Relaxed surfaces of Li2Si2O5 (Pbcn)

Miller indices refer to the conventional cell with roughly a = 5.7 Å, b = 4.8 Å, c = 14.6 Å. A slab's termination, or an adsorbate's site, needn't be the most stable one. Unless it was free, the lattice is the bulk crystal's, which may come from another functional.

A (001) slab (8 Li, 20 O and 8 Si atoms), relaxed in r2SCAN:
36
Lattice="4.7889 0 0 0 5.6593 0 0 0 27.2096" pbc="T T F"
Li 0.942 0.619 7.223
Li 3.336 2.211 7.223
O 3.908 0.506 7.375
O 1.513 2.324 7.375
O 4.179 3.677 8.217
O 1.785 4.812 8.217
Si 0.999 3.367 8.431
Si 3.394 5.122 8.431
O 1.243 2.955 9.976
O 3.637 5.534 9.976
Si 3.321 0.514 11.424
Si 0.927 2.316 11.424
O 1.71 0.859 11.515
O 4.105 1.971 11.515
O 1.365 3.244 12.631
O 3.76 5.245 12.631
Li 3.313 3.387 12.854
Li 0.919 5.102 12.854
Li 3.87 0.557 14.356
Li 1.476 2.272 14.356
O 1.029 0.415 14.578
O 3.423 2.415 14.578
O 0.684 3.688 15.694
O 3.079 4.801 15.694
Si 3.862 3.343 15.786
Si 1.468 5.145 15.786
O 1.152 0.126 17.234
O 3.546 2.704 17.234
Si 1.395 0.537 18.778
Si 3.79 2.293 18.778
O 3.004 0.847 18.993
O 0.61 1.983 18.993
O 3.276 3.336 19.835
O 0.881 5.153 19.835
Li 1.453 3.449 19.986
Li 3.847 5.04 19.986
